Relaxed structures from a DFT study of Mn on Ga's site at the antiphase boundary on (110) in GaP (F-43m); after sliding sideways from the ideal structure

They can include metastable forms, forms that only their symmetry keeps from distorting, and reference structures, such as a clean host or a free molecule. Many lattices were held, and may come from another functional. Learned potentials proposed many of the starting structures, and made any amorphous part.

A periodic cell with the fault and a point defect at one site (107 Ga, 1 Mn and 108 P atoms, charge -1, net moment 5 μB), relaxed in r2SCAN:
216
Lattice="0 10.9329 0 -11.5961 0 0 0 0 34.8195" pbc="T T T"
P -7.719 4.329 0.94
P -3.867 4.308 0.941
P -0.018 4.331 0.941
P -11.595 9.784 0.942
P -7.735 9.784 0.942
P -3.867 9.786 0.942
Mn -9.668 2.931 0.966
Ga -5.815 2.976 0.959
Ga -1.92 2.975 0.959
Ga -9.665 8.414 0.959
Ga -5.803 8.423 0.959
Ga -1.931 8.423 0.959
Ga -7.717 5.68 2.841
Ga -0.015 5.681 2.842
Ga -11.581 0.21 2.881
Ga -7.748 0.21 2.881
Ga -3.866 0.227 2.862
P -9.664 1.552 2.946
P -5.806 1.578 2.898
P -1.926 1.578 2.899
Ga -3.866 5.685 2.855
P -9.664 7.038 2.902
P -5.791 7.057 2.91
P -1.94 7.058 2.911
Ga -9.663 2.941 4.833
Ga -5.802 2.962 4.826
Ga -1.927 2.962 4.826
P -11.592 4.32 4.778
P -7.734 4.32 4.777
P -3.865 4.319 4.78
Ga -9.663 8.42 4.831
Ga -5.788 8.425 4.845
Ga -1.942 8.425 4.845
P -7.721 9.769 4.797
P -3.865 9.795 4.79
P -0.008 9.769 4.797
Ga -11.592 0.09 6.793
Ga -7.732 0.09 6.793
Ga -3.864 0.095 6.795
P -9.662 1.512 6.774
P -5.798 1.509 6.758
P -1.929 1.508 6.758
Ga -11.594 5.547 6.786
Ga -7.73 5.547 6.786
Ga -3.864 5.545 6.793
P -9.662 6.967 6.759
P -5.793 6.964 6.764
P -1.934 6.964 6.764
Ga -11.591 4.009 8.639
Ga -7.731 4.009 8.639
Ga -3.863 4.003 8.639
Ga -11.594 9.476 8.637
Ga -7.728 9.476 8.637
Ga -3.863 9.476 8.637
P -9.661 2.588 8.701
P -5.798 2.589 8.686
P -1.928 2.589 8.686
P -9.661 8.055 8.683
P -5.795 8.056 8.686
P -1.931 8.056 8.685
Ga -9.66 1.137 10.607
Ga -5.796 1.137 10.597
Ga -1.929 1.137 10.597
Ga -9.66 6.606 10.597
Ga -5.795 6.605 10.598
Ga -1.93 6.605 10.598
P -11.593 5.246 10.657
P -7.727 5.246 10.657
P -3.862 5.244 10.656
P -11.593 10.709 10.659
P -7.728 10.709 10.659
P -3.862 10.711 10.657
P -9.66 2.522 12.546
P -5.795 2.521 12.539
P -1.929 2.521 12.539
P -9.66 7.988 12.541
P -5.794 7.988 12.541
P -1.93 7.988 12.541
Ga -11.593 3.89 12.576
Ga -7.727 3.89 12.576
Ga -3.862 3.889 12.575
Ga -11.593 9.355 12.577
Ga -7.727 9.355 12.577
Ga -3.862 9.356 12.576
Ga -9.66 1.157 14.486
Ga -5.795 1.158 14.482
Ga -1.929 1.158 14.482
P -11.593 5.257 14.503
P -7.727 5.257 14.502
P -3.862 5.256 14.502
Ga -9.66 6.624 14.482
Ga -5.794 6.624 14.483
Ga -1.93 6.623 14.483
P -11.593 10.724 14.503
P -7.727 10.724 14.503
P -3.862 10.724 14.502
P -9.661 2.523 16.428
P -5.796 2.523 16.427
P -1.93 2.523 16.427
Ga -11.594 3.891 16.425
Ga -7.728 3.891 16.425
Ga -3.863 3.891 16.425
P -9.661 7.989 16.427
P -5.795 7.989 16.427
P -1.93 7.989 16.427
Ga -11.594 9.358 16.425
Ga -7.728 9.358 16.425
Ga -3.863 9.358 16.425
Ga -9.662 1.158 18.369
Ga -5.797 1.158 18.368
Ga -1.931 1.158 18.368
P -7.729 5.258 18.351
P -3.864 5.258 18.351
P 0.001 5.258 18.351
Ga -9.662 6.625 18.368
Ga -5.796 6.624 18.368
Ga -1.932 6.625 18.368
P -7.73 10.724 18.351
P -3.864 10.724 18.351
P 0.001 10.724 18.351
P -9.664 2.523 20.312
P -5.798 2.523 20.313
P -1.933 2.523 20.313
Ga -7.731 3.891 20.274
Ga -3.866 3.891 20.275
Ga 0 3.891 20.274
P -9.664 7.989 20.313
P -5.798 7.989 20.313
P -1.933 7.989 20.313
Ga -7.731 9.357 20.275
Ga -3.866 9.357 20.275
Ga 0 9.357 20.275
Ga -9.665 1.14 22.25
P -7.732 5.246 22.196
P -3.867 5.246 22.196
P -0.002 5.246 22.196
P -7.732 10.713 22.195
P -3.867 10.713 22.196
P -0.002 10.712 22.195
Ga -5.8 1.14 22.252
Ga -1.934 1.14 22.252
Ga -9.665 6.606 22.252
Ga -5.8 6.606 22.252
Ga -1.935 6.606 22.252
P -9.666 2.591 24.163
P -5.801 2.59 24.168
P -1.936 2.59 24.169
Ga -7.734 4.011 24.212
Ga -3.868 4.01 24.212
Ga -0.003 4.01 24.212
P -9.666 8.057 24.168
P -5.801 8.057 24.168
P -1.936 8.057 24.168
Ga -7.734 9.476 24.211
Ga -3.868 9.477 24.212
Ga -0.003 9.476 24.211
Ga -7.735 0.085 26.058
Ga -3.869 0.086 26.06
Ga -0.003 0.085 26.059
P -9.667 1.506 26.087
P -5.802 1.504 26.094
P -1.936 1.504 26.094
Ga -7.735 5.553 26.06
Ga -3.869 5.552 26.06
Ga -0.004 5.553 26.06
P -9.667 6.972 26.094
P -5.801 6.971 26.093
P -1.937 6.971 26.093
Ga -9.668 2.955 28.01
Ga -5.805 2.956 28.02
Ga -1.934 2.956 28.02
Ga -9.668 8.421 28.022
Ga -5.802 8.422 28.019
Ga -1.938 8.421 28.02
P -7.736 4.318 28.067
P -3.87 4.312 28.066
P -0.004 4.317 28.067
P -7.734 9.782 28.066
P -3.87 9.784 28.069
P -0.005 9.782 28.066
P -9.668 1.576 29.932
P -5.799 7.035 29.945
P -1.94 7.035 29.946
Ga -7.737 0.208 29.994
Ga -3.869 0.218 29.993
Ga -0.001 0.208 29.994
P -5.805 1.578 29.951
P -1.934 1.578 29.952
Ga -7.735 5.669 30.002
Ga -3.869 5.667 29.995
Ga -0.004 5.669 30.002
P -9.668 7.037 29.95
Ga -9.667 2.921 31.901
Ga -5.807 2.946 31.908
Ga -1.931 2.946 31.909
P -11.595 4.309 31.92
P -7.739 4.309 31.92
P -3.869 4.308 31.917
Ga -9.667 8.405 31.903
Ga -5.792 8.413 31.889
Ga -1.946 8.413 31.889
P -7.727 9.762 31.902
P -3.869 9.788 31.908
P -0.011 9.762 31.902
Ga -11.581 0.212 33.822
Ga -7.751 0.212 33.822
Ga -3.868 0.228 33.841
P -9.666 1.558 33.805
P -5.809 1.58 33.842
P -1.927 1.579 33.843
Ga -3.868 5.685 33.845
P -9.666 7.041 33.838
P -5.793 7.06 33.828
P -1.942 7.06 33.828
Ga -7.718 5.681 33.857
Ga -0.017 5.682 33.857

A periodic cell with the fault and a point defect at one site (107 Ga, 1 Mn and 108 P atoms, charge -1, net moment 5 μB), relaxed in r2SCAN:
216
Lattice="0 10.9329 0 -11.5961 0 0 0 0 34.8195" pbc="T T T"
P -7.728 4.296 0.94
P -3.868 4.296 0.94
P 0 4.299 0.946
P -7.735 9.774 0.946
P -3.861 9.774 0.945
P 0 9.771 0.925
Ga -9.665 2.931 0.978
Ga -5.798 2.93 0.967
Ga -1.932 2.931 0.978
Ga -9.666 8.403 0.968
Ga -5.798 8.415 0.965
Ga -1.93 8.403 0.968
Ga -7.737 0.207 2.88
Ga -3.859 0.207 2.88
Ga 0 0.18 2.875
P -9.669 1.572 2.919
P -5.798 1.569 2.909
P -1.927 1.571 2.92
Ga -7.72 5.676 2.86
Ga -3.876 5.676 2.86
Ga 0 5.668 2.878
P -9.655 7.025 2.898
P -1.94 7.026 2.898
P -5.798 7.054 2.901
P -7.718 4.331 4.779
P -3.878 4.331 4.779
P 0 4.309 4.793
Ga -9.672 8.415 4.84
Ga -5.798 8.436 4.85
Ga -1.924 8.415 4.84
P 0 9.739 4.759
P -7.738 9.782 4.797
P -3.858 9.782 4.797
Ga -9.644 2.966 4.867
Ga -5.798 2.959 4.85
Ga -1.952 2.966 4.867
Mn -0.002 0.206 6.666
Ga -7.738 0.106 6.808
Ga -3.859 0.106 6.809
P -9.623 1.542 6.774
P -5.798 1.5 6.762
P -1.974 1.543 6.775
Ga -7.729 5.556 6.803
Ga -3.867 5.556 6.803
Ga 0 5.555 6.804
P -9.659 6.966 6.768
P -5.798 6.976 6.764
P -1.937 6.966 6.768
Ga 0 9.516 8.525
Ga 0.001 4.004 8.647
Ga -7.747 9.467 8.638
Ga -3.849 9.467 8.638
P -9.644 2.615 8.694
P -5.798 2.592 8.684
P -1.951 2.616 8.695
Ga -7.723 4.02 8.659
Ga -3.873 4.02 8.659
P -9.672 8.049 8.694
P -1.924 8.049 8.695
P -5.798 8.068 8.688
Ga -9.681 1.135 10.588
Ga -5.798 1.132 10.594
Ga -1.915 1.135 10.588
Ga -9.656 6.601 10.592
Ga -5.798 6.618 10.607
Ga -1.94 6.601 10.593
P 0 10.691 10.627
P 0 5.25 10.659
P -7.718 5.251 10.674
P -3.878 5.251 10.674
P -7.737 10.716 10.652
P -3.859 10.716 10.652
P -9.664 2.52 12.537
P -5.798 2.513 12.542
P -1.931 2.52 12.537
P -9.666 7.993 12.534
P -5.798 8.003 12.545
P -1.93 7.993 12.535
Ga -7.728 3.882 12.578
Ga -3.868 3.882 12.578
Ga 0 3.889 12.571
Ga -7.736 9.362 12.57
Ga -3.86 9.362 12.57
Ga 0 9.372 12.561
Ga -9.667 1.16 14.478
Ga -5.798 1.153 14.481
Ga -1.93 1.161 14.478
P -7.731 5.26 14.501
P -3.865 5.26 14.501
P 0 5.261 14.5
Ga -9.664 6.629 14.472
Ga -5.798 6.627 14.476
Ga -1.932 6.629 14.472
P -7.734 10.726 14.503
P -3.862 10.726 14.503
P 0 10.725 14.505
P -9.664 2.527 16.427
P -5.798 2.525 16.426
P -1.932 2.527 16.427
Ga -7.731 3.895 16.421
Ga -3.866 3.894 16.421
Ga 0 3.896 16.42
P -9.664 7.99 16.426
P -5.798 7.991 16.427
P -1.932 7.99 16.426
Ga -7.732 9.358 16.42
Ga -3.864 9.359 16.42
Ga 0 9.361 16.422
Ga -9.664 1.161 18.363
Ga -5.799 1.16 18.363
Ga -1.933 1.161 18.363
P -7.731 5.26 18.352
P -3.866 5.26 18.352
P 0 5.26 18.352
Ga -9.664 6.626 18.363
Ga -5.798 6.627 18.364
Ga -1.933 6.626 18.363
P -7.732 10.726 18.35
P -3.865 10.726 18.35
P 0 10.726 18.353
P -9.664 2.525 20.314
P -5.799 2.525 20.313
P -1.933 2.525 20.314
Ga -7.731 3.893 20.271
Ga -3.866 3.893 20.271
Ga -0.001 3.893 20.27
P -9.664 7.992 20.313
P -5.799 7.992 20.314
P -1.933 7.992 20.313
Ga -7.731 9.36 20.27
Ga -3.866 9.36 20.27
Ga 0 9.359 20.271
Ga -9.664 1.142 22.247
Ga -5.799 1.142 22.247
Ga -1.933 1.142 22.247
P -7.731 5.248 22.196
P -3.866 5.248 22.196
P -0.001 5.248 22.196
Ga -9.664 6.608 22.247
Ga -5.799 6.609 22.247
Ga -1.933 6.608 22.247
P -7.732 10.714 22.196
P -3.866 10.714 22.196
P -0.001 10.714 22.196
P -9.664 2.592 24.169
P -5.799 2.591 24.169
P -1.934 2.592 24.168
Ga -7.731 4.011 24.207
Ga -3.866 4.011 24.207
Ga -0.001 4.011 24.207
P -9.664 8.058 24.168
P -5.799 8.058 24.169
P -1.933 8.058 24.168
Ga -7.732 9.478 24.207
Ga -3.866 9.478 24.207
Ga -0.001 9.477 24.207
Ga -7.732 0.086 26.056
Ga -3.866 0.086 26.056
Ga -0.001 0.087 26.053
P -9.664 1.506 26.094
P -5.799 1.505 26.094
P -1.933 1.506 26.094
Ga -7.731 5.553 26.055
Ga -3.866 5.553 26.055
Ga -0.001 5.552 26.056
P -9.664 6.972 26.094
P -5.799 6.972 26.094
P -1.934 6.972 26.094
Ga -9.664 2.955 28.017
Ga -5.799 2.954 28.016
Ga -1.934 2.955 28.017
Ga -9.664 8.421 28.016
Ga -5.799 8.422 28.017
Ga -1.933 8.421 28.016
P -7.731 4.316 28.066
P -3.866 4.316 28.067
P -0.001 4.315 28.067
P -7.732 9.782 28.067
P -3.866 9.782 28.067
P -0.001 9.782 28.063
P -5.798 1.571 29.95
P -9.664 7.037 29.948
P -5.799 7.039 29.95
P -1.933 7.037 29.948
Ga -7.732 0.204 29.995
Ga -3.865 0.204 29.995
Ga 0 0.204 29.989
P -9.664 1.572 29.95
P -1.933 1.572 29.95
Ga -7.731 5.671 29.993
Ga -3.866 5.671 29.993
Ga 0 5.67 29.994
Ga -9.663 2.937 31.902
Ga -5.798 2.936 31.901
Ga -1.933 2.937 31.902
P -7.73 4.303 31.911
P -3.866 4.303 31.911
P 0 4.304 31.913
Ga -9.664 8.401 31.9
Ga -5.798 8.403 31.902
Ga -1.932 8.401 31.9
P -7.732 9.769 31.913
P -3.865 9.769 31.913
P 0 9.768 31.903
Ga -7.734 0.203 33.844
Ga -3.862 0.204 33.844
Ga 0 0.202 33.832
P -9.665 1.573 33.839
P -5.798 1.567 33.835
P -1.931 1.573 33.838
Ga -7.73 5.668 33.844
Ga -3.866 5.668 33.844
Ga 0 5.667 33.847
P -9.663 7.036 33.837
P -5.798 7.039 33.84
P -1.933 7.036 33.837

A periodic cell with the fault and a point defect at one site (107 Ga, 1 Mn and 108 P atoms, charge -1, net moment 5 μB), relaxed in r2SCAN:
216
Lattice="0 10.9329 0 -11.5961 0 0 0 0 34.8195" pbc="T T T"
P -11.594 4.31 0.947
P -7.738 4.31 0.948
P -3.868 4.309 0.947
P -7.726 9.763 0.93
P -3.868 9.789 0.936
P -0.009 9.763 0.931
Ga -9.666 2.923 0.964
Ga -5.806 2.947 0.973
Ga -1.929 2.947 0.973
Ga -9.666 8.407 0.966
Ga -5.791 8.414 0.953
Ga -1.944 8.414 0.953
Ga -11.576 0.214 2.849
Ga -7.755 0.213 2.848
Ga -3.867 0.225 2.868
P -9.666 1.566 2.875
P -5.808 1.575 2.908
P -1.926 1.575 2.908
Ga -7.717 5.683 2.882
Ga -3.867 5.686 2.874
Ga -0.017 5.683 2.883
P -9.666 7.04 2.903
P -5.793 7.061 2.894
P -1.942 7.061 2.894
Ga -5.815 2.99 4.836
Ga -1.918 2.99 4.836
P -7.719 4.335 4.777
P -3.866 4.315 4.784
P -0.012 4.334 4.777
Ga -9.665 8.427 4.84
Ga -5.805 8.436 4.842
Ga -1.929 8.436 4.842
P -11.593 9.794 4.786
P -7.737 9.794 4.786
P -3.867 9.791 4.787
Mn -9.662 2.932 4.867
Ga -11.584 0.087 6.812
Ga -7.744 0.087 6.812
Ga -3.866 0.104 6.794
P -9.664 1.49 6.816
P -5.806 1.508 6.753
P -1.926 1.509 6.753
Ga -7.723 5.548 6.773
Ga -0.009 5.548 6.772
Ga -3.866 5.559 6.789
P -9.664 6.964 6.757
P -5.797 6.978 6.768
P -1.935 6.978 6.768
Ga -11.582 4.005 8.63
Ga -7.745 4.006 8.63
Ga -3.865 4.006 8.633
Ga -7.718 9.462 8.64
Ga -3.865 9.486 8.642
Ga -0.013 9.462 8.64
P -9.664 2.572 8.725
P -5.802 2.592 8.68
P -1.929 2.592 8.68
P -9.663 8.055 8.679
P -5.785 8.055 8.696
P -1.946 8.055 8.696
Ga -9.663 1.142 10.624
Ga -5.801 1.14 10.593
Ga -1.928 1.14 10.593
Ga -9.663 6.603 10.592
Ga -5.794 6.597 10.6
Ga -1.936 6.597 10.6
P -7.73 5.243 10.654
P -3.865 5.235 10.659
P 0 5.243 10.654
P -11.595 10.709 10.658
P -7.731 10.709 10.658
P -3.865 10.719 10.66
P -5.8 2.521 12.541
P -1.929 2.52 12.541
P -9.663 7.987 12.538
P -5.796 7.986 12.541
P -1.934 7.986 12.541
P -9.663 2.523 12.563
Ga -11.594 3.891 12.575
Ga -7.731 3.891 12.575
Ga -3.864 3.883 12.576
Ga -7.729 9.354 12.573
Ga -3.865 9.356 12.573
Ga -0.001 9.354 12.573
Ga -9.663 1.156 14.493
Ga -5.799 1.156 14.48
Ga -1.93 1.156 14.48
P -7.729 5.259 14.504
P -3.865 5.255 14.503
P 0 5.259 14.504
Ga -9.663 6.625 14.479
Ga -5.796 6.624 14.481
Ga -1.933 6.624 14.481
P -11.595 10.721 14.504
P -7.73 10.722 14.504
P -3.865 10.724 14.502
P -9.663 2.524 16.436
P -5.798 2.522 16.427
P -1.931 2.522 16.427
Ga -7.73 3.892 16.423
Ga -3.865 3.89 16.423
Ga 0.001 3.892 16.423
P -9.663 7.989 16.427
P -5.796 7.989 16.429
P -1.933 7.989 16.429
Ga -7.73 9.357 16.424
Ga -3.865 9.359 16.423
Ga 0 9.357 16.424
Ga -9.663 1.158 18.371
Ga -5.798 1.158 18.366
Ga -1.932 1.158 18.366
P -7.73 5.258 18.352
P -3.865 5.257 18.352
P 0 5.258 18.352
Ga -9.663 6.624 18.366
Ga -5.797 6.624 18.367
Ga -1.933 6.624 18.367
P -7.73 10.724 18.353
P -3.865 10.725 18.352
P 0 10.724 18.352
P -9.664 2.524 20.317
P -5.798 2.524 20.314
P -1.933 2.524 20.314
Ga -7.731 3.891 20.273
Ga -3.865 3.891 20.273
Ga 0 3.891 20.273
P -9.664 7.99 20.314
P -5.798 7.99 20.314
P -1.933 7.99 20.314
Ga -7.731 9.357 20.273
Ga -3.865 9.358 20.272
Ga 0 9.357 20.273
Ga -5.799 1.141 22.249
Ga -1.933 1.141 22.249
P -7.731 5.247 22.196
P -3.866 5.247 22.196
P -0.001 5.247 22.196
Ga -9.664 6.608 22.249
Ga -5.798 6.607 22.249
Ga -1.933 6.607 22.249
P -7.731 10.713 22.196
P -3.866 10.714 22.196
P 0 10.713 22.196
Ga -9.664 1.141 22.25
P -9.664 2.592 24.167
P -5.799 2.592 24.168
P -1.934 2.592 24.168
Ga -7.732 4.011 24.209
Ga -3.866 4.011 24.209
Ga -0.001 4.011 24.209
P -9.664 8.058 24.168
P -5.799 8.058 24.168
P -1.934 8.058 24.168
Ga -7.732 9.477 24.209
Ga -3.866 9.478 24.209
Ga -0.001 9.477 24.209
Ga -7.732 0.087 26.056
Ga -3.866 0.088 26.056
Ga -0.001 0.087 26.056
P -9.665 1.507 26.091
P -5.799 1.506 26.093
P -1.934 1.506 26.093
Ga -7.732 5.554 26.056
Ga -3.866 5.553 26.056
Ga -0.001 5.554 26.056
P -9.664 6.972 26.093
P -5.799 6.972 26.093
P -1.934 6.972 26.093
Ga -9.665 2.957 28.013
Ga -5.8 2.957 28.017
Ga -1.934 2.957 28.017
Ga -9.665 8.423 28.016
Ga -5.799 8.423 28.016
Ga -1.935 8.423 28.016
P -7.732 4.318 28.066
P -3.867 4.317 28.066
P -0.001 4.318 28.066
P -7.732 9.783 28.064
P -3.867 9.784 28.065
P -0.002 9.783 28.064
P -9.665 1.573 29.94
P -5.8 1.574 29.948
P -1.934 1.574 29.948
P -9.665 7.042 29.948
P -5.799 7.041 29.947
P -1.935 7.041 29.947
Ga -7.733 0.206 29.991
Ga -3.867 0.207 29.993
Ga -0.001 0.206 29.992
Ga -7.732 5.675 29.993
Ga -3.867 5.673 29.994
Ga -0.002 5.675 29.993
Ga -9.665 2.94 31.888
Ga -5.803 2.941 31.9
Ga -1.932 2.941 31.9
P -7.734 4.308 31.909
P -3.867 4.303 31.909
P -0.001 4.308 31.909
Ga -9.665 8.406 31.902
Ga -5.799 8.407 31.899
Ga -1.936 8.407 31.899
P -7.732 9.773 31.909
P -3.867 9.776 31.912
P -0.003 9.773 31.909
Ga -7.736 0.209 33.841
Ga -3.868 0.22 33.839
Ga 0.001 0.209 33.841
P -9.666 1.579 33.817
P -5.803 1.581 33.837
P -1.932 1.581 33.837
Ga -7.733 5.67 33.847
Ga -3.868 5.668 33.842
Ga -0.003 5.67 33.847
P -9.666 7.039 33.835
P -5.797 7.038 33.831
P -1.938 7.037 33.831

A periodic cell with the fault and a point defect at one site (107 Ga, 1 Mn and 108 P atoms, charge -1, net moment 5 μB), relaxed in r2SCAN:
216
Lattice="0 10.9329 0 -11.5961 0 0 0 0 34.8195" pbc="T T T"
P -7.723 4.322 0.935
P -3.872 4.321 0.935
P 0 4.304 0.943
Ga -9.68 8.408 0.945
Ga -1.915 8.409 0.945
P 0.001 9.748 0.918
P -7.739 9.776 0.948
P -3.857 9.776 0.948
Ga -9.65 2.945 0.983
Ga -5.798 2.949 0.968
Ga -1.945 2.945 0.983
Ga -5.798 8.428 0.963
Mn -11.592 0.212 2.861
Ga -7.744 0.24 2.866
Ga -3.852 0.239 2.866
P -9.644 1.599 2.907
P -5.797 1.575 2.905
P -1.949 1.596 2.906
Ga -7.733 5.687 2.863
Ga -3.864 5.687 2.863
Ga 0 5.679 2.864
P -9.665 7.047 2.902
P -1.931 7.047 2.902
P -5.798 7.052 2.902
Ga -9.646 2.967 4.816
Ga -5.798 2.966 4.831
Ga -1.95 2.966 4.814
P -7.721 4.337 4.795
P -3.875 4.337 4.794
P -0.001 4.315 4.784
Ga -5.798 8.442 4.835
P -7.74 9.784 4.779
P -3.857 9.783 4.779
P 0 9.76 4.805
Ga -9.682 8.423 4.852
Ga -1.914 8.423 4.852
P -9.668 1.507 6.749
P -1.929 1.507 6.749
Ga -7.738 0.089 6.784
Ga -3.859 0.089 6.784
Ga 0 0.072 6.79
P -5.798 1.503 6.755
Ga -7.719 5.558 6.805
Ga -3.878 5.558 6.804
Ga -0.001 5.551 6.789
P -9.655 6.958 6.771
P -5.798 6.985 6.766
P -1.942 6.959 6.771
Ga -7.727 4.002 8.639
Ga -3.87 4.002 8.639
Ga -0.001 4.005 8.634
Ga -7.736 9.481 8.636
Ga -3.862 9.481 8.636
Ga -0.001 9.486 8.649
P -9.663 2.587 8.678
P -5.798 2.581 8.685
P -1.934 2.587 8.678
P -9.665 8.058 8.687
P -5.799 8.068 8.69
P -1.932 8.058 8.687
Ga -9.666 1.141 10.595
Ga -5.799 1.134 10.598
Ga -1.933 1.141 10.595
Ga -9.665 6.606 10.596
Ga -5.799 6.607 10.596
Ga -1.934 6.606 10.597
P -7.731 5.245 10.655
P -3.867 5.245 10.655
P -0.001 5.244 10.653
P -7.734 10.712 10.658
P -3.864 10.712 10.657
P -0.001 10.713 10.67
P -9.664 2.524 12.539
P -5.799 2.522 12.539
P -1.934 2.524 12.539
P -9.665 7.987 12.542
P -5.799 7.989 12.54
P -1.933 7.988 12.542
Ga -7.732 3.891 12.574
Ga -3.867 3.891 12.574
Ga -0.001 3.892 12.573
Ga -7.733 9.355 12.574
Ga -3.865 9.356 12.574
Ga -0.001 9.357 12.583
Ga -9.664 1.159 14.48
Ga -5.799 1.158 14.48
Ga -1.933 1.159 14.48
P -7.731 5.258 14.503
P -3.867 5.258 14.502
P -0.001 5.258 14.502
Ga -9.664 6.624 14.482
Ga -5.799 6.625 14.481
Ga -1.934 6.624 14.482
P -7.732 10.725 14.501
P -3.866 10.725 14.501
P 0 10.726 14.508
P -9.663 2.524 16.427
P -5.798 2.523 16.426
P -1.933 2.524 16.427
Ga -7.731 3.892 16.424
Ga -3.866 3.892 16.423
Ga 0 3.892 16.423
P -9.664 7.99 16.428
P -5.798 7.991 16.427
P -1.933 7.99 16.428
Ga -7.731 9.359 16.423
Ga -3.865 9.359 16.423
Ga 0 9.359 16.427
Ga -9.663 1.159 18.367
Ga -5.798 1.158 18.367
Ga -1.933 1.159 18.367
P -7.73 5.258 18.351
P -3.866 5.258 18.351
P 0 5.258 18.351
Ga -9.663 6.625 18.367
Ga -5.798 6.625 18.367
Ga -1.933 6.625 18.367
P -7.731 10.725 18.351
P -3.865 10.725 18.351
P 0 10.725 18.353
P -9.663 2.524 20.313
P -5.798 2.523 20.313
P -1.933 2.524 20.313
Ga -7.73 3.891 20.273
Ga -3.866 3.891 20.273
Ga 0 3.891 20.273
P -9.663 7.99 20.313
P -5.798 7.99 20.313
P -1.933 7.99 20.313
Ga -7.731 9.357 20.273
Ga -3.865 9.357 20.273
Ga 0 9.357 20.273
P -7.73 5.246 22.196
P -3.865 5.246 22.195
P 0 5.246 22.196
P -7.73 10.713 22.196
P -3.865 10.713 22.195
P 0 10.713 22.194
Ga -9.663 1.14 22.25
Ga -5.798 1.14 22.25
Ga -1.932 1.14 22.25
Ga -9.663 6.606 22.25
Ga -5.798 6.607 22.25
Ga -1.932 6.606 22.25
P -9.663 2.591 24.168
P -5.797 2.589 24.168
P -1.932 2.59 24.168
Ga -7.73 4.01 24.21
Ga -3.865 4.01 24.21
Ga 0 4.01 24.21
P -9.663 8.057 24.167
P -5.797 8.057 24.168
P -1.932 8.057 24.167
Ga -7.73 9.477 24.21
Ga -3.864 9.477 24.21
Ga 0.001 9.477 24.207
Ga -7.731 0.086 26.059
Ga -3.864 0.086 26.059
Ga 0 0.086 26.053
P -9.663 1.505 26.093
P -5.798 1.504 26.093
P -1.932 1.505 26.093
Ga -7.73 5.552 26.057
Ga -3.866 5.552 26.057
Ga 0 5.552 26.058
P -9.663 6.97 26.092
P -5.798 6.972 26.093
P -1.933 6.97 26.092
Ga -9.663 2.955 28.02
Ga -5.797 2.954 28.019
Ga -1.932 2.955 28.02
Ga -9.663 8.42 28.017
Ga -5.797 8.421 28.019
Ga -1.932 8.42 28.017
P -7.729 4.316 28.066
P -3.866 4.316 28.066
P 0 4.316 28.067
P -7.731 9.781 28.067
P -3.864 9.781 28.067
P 0.001 9.781 28.058
P -9.664 1.573 29.949
P -5.798 1.568 29.947
P -1.932 1.573 29.949
P -9.662 7.037 29.947
P -1.932 7.037 29.947
Ga -7.733 0.205 29.995
Ga -3.862 0.205 29.995
Ga 0 0.204 29.984
Ga -7.73 5.671 29.995
Ga -3.865 5.67 29.995
Ga 0.001 5.67 29.997
P -5.797 7.04 29.95
Ga -9.664 2.933 31.91
Ga -5.798 2.932 31.9
Ga -1.932 2.933 31.91
P -7.727 4.299 31.908
P -3.868 4.299 31.908
P 0 4.301 31.913
Ga -9.666 8.405 31.9
Ga -5.797 8.415 31.899
Ga -1.929 8.405 31.9
P -7.733 9.775 31.913
P -3.862 9.775 31.913
P 0.001 9.773 31.895
Ga -7.736 0.21 33.849
Ga -3.859 0.211 33.85
Ga 0.001 0.182 33.848
P -9.669 1.574 33.846
P -5.798 1.574 33.841
P -1.926 1.574 33.846
Ga -7.721 5.677 33.832
Ga -3.875 5.677 33.832
Ga 0 5.67 33.845
P -9.655 7.028 33.825
P -1.94 7.028 33.825
P -5.798 7.054 33.833
